Relaxed structures: Cs2LiCrBr6

Films of Cs2LiCrBr6 with (10-10) faces were cut to different thicknesses. Each has the bulk's composition, and bare surfaces. The in-plane lattice was held at the bulk's, and all atoms relaxed.

The (10-10) surface of Cs2LiCrBr6 (P-3m1), 6.4 Å film, spin-polarized, relaxed in r2SCAN (VASP):
10
Lattice="7.5776 0 0 0 6.4043 0 0 0 17.2984" pbc="T T F"
Br 3.789 1.687 6.639
Cs 0 1.57 6.732
Br 2.006 4.652 7.563
Br 5.571 4.652 7.563
Li 3.789 0 8.649
Cr 3.789 3.202 8.649
Br 2.006 1.752 9.736
Br 5.571 1.752 9.736
Cs 0 4.834 10.567
Br 3.789 4.717 10.66

The (10-10) surface of Cs2LiCrBr6 (P-3m1), 6.4 Å film, spin-polarized, relaxed in PBEsol (GPAW):
10
Lattice="7.445 0 0 0 6.3454 0 0 0 17.2984" pbc="T T F"
Br 3.723 1.681 6.652
Cs 0 1.583 6.781
Br 1.959 4.602 7.569
Br 5.486 4.602 7.569
Li 3.723 0 8.649
Cr 3.723 3.173 8.649
Br 1.959 1.743 9.73
Br 5.486 1.743 9.73
Cs 0 4.762 10.517
Br 3.723 4.664 10.647

The (10-10) surface of Cs2LiCrBr6 (P-3m1), 19.3 Å film, spin-polarized, relaxed in r2SCAN (VASP):
30
Lattice="7.5776 0 0 0 6.4043 0 0 0 30.1936" pbc="T T F"
Br 3.789 1.664 6.48
Cs 0 1.522 6.61
Br 1.993 4.613 7.47
Br 5.584 4.613 7.47
Cr 3.789 3.16 8.499
Li 3.789 6.341 8.473
Br 2.021 1.688 9.581
Br 5.556 1.688 9.581
Br 3.789 4.652 10.549
Cs 0 4.747 10.716
Cs 3.789 1.619 12.915
Br 0 1.723 13.046
Br 1.78 4.675 14.065
Br 5.798 4.675 14.065
Li 0 0 15.097
Cr 0 3.202 15.097
Br 1.78 1.729 16.128
Br 5.798 1.729 16.128
Br 0 4.681 17.148
Cs 3.789 4.786 17.279
Cs 0 1.657 19.478
Br 3.789 1.752 19.644
Br 2.021 4.717 20.613
Br 5.556 4.717 20.613
Li 3.789 0.063 21.721
Cr 3.789 3.245 21.694
Br 1.993 1.791 22.724
Br 5.584 1.791 22.724
Cs 0 4.882 23.583
Br 3.789 4.74 23.714

The (10-10) surface of Cs2LiCrBr6 (P-3m1), 19.3 Å film, spin-polarized, relaxed in PBEsol (GPAW):
30
Lattice="7.445 0 0 0 6.3454 0 0 0 30.1936" pbc="T T F"
Br 3.723 1.666 6.599
Cs 0 1.538 6.765
Br 1.941 4.566 7.587
Br 5.504 4.566 7.587
Cr 3.723 3.136 8.608
Li 3.723 6.291 8.57
Br 1.975 1.682 9.683
Br 5.47 1.682 9.683
Br 3.723 4.606 10.64
Cs 0 4.671 10.786
Cs 3.723 1.641 12.953
Br 0 1.715 13.062
Br 1.764 4.625 14.073
Br 5.681 4.625 14.073
Li 0 0 15.097
Cr 0 3.173 15.097
Br 1.764 1.721 16.12
Br 5.681 1.721 16.12
Br 0 4.63 17.132
Cs 3.723 4.705 17.241
Cs 0 1.674 19.408
Br 3.723 1.739 19.554
Br 1.975 4.663 20.511
Br 5.47 4.663 20.511
Li 3.723 0.054 21.624
Cr 3.723 3.209 21.585
Br 1.941 1.78 22.607
Br 5.504 1.78 22.607
Cs 0 4.808 23.428
Br 3.723 4.68 23.594
